Relaxed surfaces of PdNi4 (I4/m)

Miller indices refer to the conventional cell with roughly a = 5.6 Å, c = 3.6 Å. A slab's termination, or an adsorbate's site, needn't be the most stable one. Unless it was free, the lattice is the bulk crystal's, which may come from another functional.

A (121) slab (20 Ni and 5 Pd atoms, net moment 17.9 μB), relaxed in r2SCAN+rVV10:
25
Lattice="4.3731 0 0 2.1795 6.308 0 0 0 22.5981" pbc="T T F"
Pd 3.657 1.275 7.106
Ni 1.48 2.562 7.195
Ni 3.604 3.834 7.222
Ni 5.848 5.041 7.206
Ni 3.649 6.255 7.228
Ni 2.885 0.023 9.223
Ni 0.753 1.249 9.202
Ni 2.917 5.07 9.212
Ni 2.916 2.493 9.254
Pd 5.098 3.786 9.266
Ni 2.179 1.281 11.243
Pd 0 0 11.299
Ni 4.316 2.539 11.315
Ni 2.236 3.769 11.283
Ni 4.374 5.027 11.355
Pd 1.454 2.522 13.332
Ni 3.637 3.815 13.345
Ni 3.635 1.238 13.387
Ni 5.8 5.059 13.396
Ni 3.668 6.285 13.375
Ni 2.904 0.053 15.37
Ni 0.705 1.267 15.392
Ni 2.949 2.474 15.376
Ni 5.073 3.746 15.403
Pd 2.895 5.033 15.492

A (100) slab (16 Ni and 4 Pd atoms, net moment 13.8 μB), relaxed in r2SCAN+rVV10:
20
Lattice="3.5649 0 0 0 5.6475 0 0 0 24.9396" pbc="T T F"
Ni 0 3.292 7.295
Ni 1.782 1.804 7.83
Pd 0 0.035 8.114
Ni 1.782 3.965 8.786
Ni 0 2.278 9.367
Ni 1.782 0.52 9.934
Ni 0 4.572 10.484
Pd 1.782 2.831 11.069
Ni 0 1.093 11.593
Ni 1.782 5.11 12.149
Ni 0 3.361 12.791
Ni 1.782 1.731 13.346
Pd 0 5.64 13.871
Ni 1.782 3.899 14.456
Ni 0 2.304 15.005
Ni 1.782 0.545 15.572
Ni 0 4.506 16.154
Pd 1.782 2.789 16.826
Ni 0 1.019 17.11
Ni 1.782 5.179 17.645

A (231) slab (32 Ni and 8 Pd atoms, net moment 28.4 μB), relaxed in r2SCAN+rVV10:
40
Lattice="4.3731 0 0 -0.7406 9.0653 0 0 0 25.4531" pbc="T T F"
Ni 3.454 2.742 7.314
Ni 1.444 1.461 7.499
Pd 3.634 0.253 7.652
Ni 0.717 8.092 8.072
Ni 2.926 6.901 8.317
Ni 0.697 5.775 8.577
Ni 2.968 4.536 8.825
Pd 0.786 3.316 9.027
Ni 2.936 1.989 9.459
Ni 0.761 0.77 9.7
Ni 2.14 8.612 10.006
Ni -0.006 7.376 10.267
Pd 2.177 6.12 10.61
Ni 0 4.872 10.905
Ni 2.228 3.642 11.129
Ni -0.019 2.474 11.395
Ni 2.188 1.241 11.677
Pd 0.002 0.01 12.008
Ni 1.446 7.834 12.343
Ni 3.687 6.6 12.573
Ni 1.398 5.388 12.88
Ni 3.64 4.154 13.11
Pd 1.451 2.913 13.445
Ni 3.638 1.681 13.776
Ni 1.472 0.448 14.058
Ni 2.858 8.345 14.324
Ni 0.712 7.116 14.548
Pd 2.908 5.867 14.843
Ni 0.718 4.612 15.186
Ni 2.945 3.375 15.447
Ni 0.692 2.152 15.753
Ni 2.89 0.934 15.994
Pd -0.073 8.672 16.426
Ni 2.118 7.451 16.628
Ni 0.016 6.213 16.876
Ni 2.16 5.087 17.136
Ni -0.004 3.896 17.381
Pd 2.192 2.67 17.801
Ni 0.009 1.461 17.954
Ni 2.372 0.18 18.139

A (101) slab (16 Ni and 4 Pd atoms, net moment 14.3 μB), relaxed in r2SCAN+rVV10:
20
Lattice="4.3731 0 0 0.7265 4.3124 0 0 0 25.7691" pbc="T T F"
Ni 4.3 2.206 7.329
Ni 2.147 1.191 7.84
Pd 0.725 4.299 8.275
Ni 2.891 3.202 8.954
Ni 0.773 2.089 9.605
Ni 2.903 0.993 10.157
Ni 1.469 4.22 10.784
Pd 3.653 3.084 11.384
Ni 1.464 1.928 11.951
Ni 3.694 0.858 12.597
Ni 2.146 4.081 13.172
Ni 4.376 3.011 13.818
Pd 2.187 1.854 14.385
Ni 4.371 0.718 14.985
Ni 2.937 3.946 15.612
Ni 0.694 2.849 16.164
Ni 2.949 1.737 16.815
Pd 0.743 0.64 17.494
Ni 3.693 3.748 17.929
Ni 1.54 2.733 18.44
